Relaxed structures: Fe2P

Films of Fe2P were cut with (001) or (100) faces. Each has the bulk's composition, and bare surfaces. The in-plane lattice was held at the bulk's, and all atoms relaxed.

Fe2P (Pnma), spin-polarized, relaxed in PBEsol:
{"group": "Pnma", "cell": {"a": 5.508, "b": 3.529, "c": 6.432}, "sites": [["Fe", "4c", 0.0284, 0.25, 0.8301], ["Fe", "4c", 0.144, 0.25, 0.4351], ["P", "4c", 0.2453, 0.75, 0.6187]]}

Fe2P (Pnma), spin-polarized, relaxed in r2SCAN (doubtful):
{"group": "Pnma", "cell": {"a": 5.95, "b": 3.421, "c": 6.541}, "sites": [["Fe", "4c", 0.0226, 0.25, 0.836], ["Fe", "4c", 0.1459, 0.25, 0.4335], ["P", "4c", 0.2221, 0.75, 0.6261]]}

The (001) surface of Fe2P (Pnma), 12.9 Å film, spin-polarized, relaxed in PBEsol:
24
Lattice="5.5072 0 0 0 3.5288 0 0 0 24.8351" pbc="T T F"
Fe 2.549 2.647 6.699
P 4.019 0.882 6.792
Fe 0.837 0.882 7.048
Fe 4.691 2.647 7.944
P 1.279 2.647 8.434
Fe 2.885 0.882 8.736
Fe 0.212 0.882 9.686
P 4.145 2.647 10.016
Fe 2.001 2.647 10.419
Fe 3.593 0.882 11.219
P 1.444 0.882 11.58
Fe 5.389 2.647 11.895
Fe 2.635 2.647 12.94
P 4.198 0.882 13.255
Fe 0.839 0.882 13.616
Fe 4.754 2.647 14.416
P 1.392 2.647 14.82
Fe 2.966 0.882 15.15
Fe 0.131 0.882 16.099
P 4.033 2.647 16.401
Fe 1.938 2.647 16.891
Fe 3.59 0.882 17.787
P 1.265 0.882 18.043
Fe 5.303 2.647 18.136

The (100) surface of Fe2P (Pnma), 11.0 Å film, spin-polarized, relaxed in PBEsol:
24
Lattice="3.5288 0 0 0 6.4316 0 0 0 23.6995" pbc="T T F"
Fe 0.882 4.38 6.744
Fe 0.882 0.365 7.224
P 2.647 5.546 7.284
P 0.882 2.442 7.732
Fe 2.647 3.62 8.296
Fe 2.647 1.062 8.787
Fe 0.882 5.328 9.229
Fe 0.882 2.79 9.901
P 2.647 3.972 10.445
P 0.882 0.783 10.538
Fe 2.647 6.039 11.013
Fe 2.647 2.116 11.719
Fe 0.882 4.315 11.981
Fe 0.882 0.393 12.686
P 2.647 5.649 13.162
P 0.882 2.46 13.254
Fe 2.647 3.642 13.798
Fe 2.647 1.104 14.47
Fe 0.882 5.369 14.913
Fe 0.882 2.812 15.404
P 2.647 3.99 15.967
P 0.882 0.886 16.416
Fe 2.647 6.067 16.476
Fe 2.647 2.051 16.956
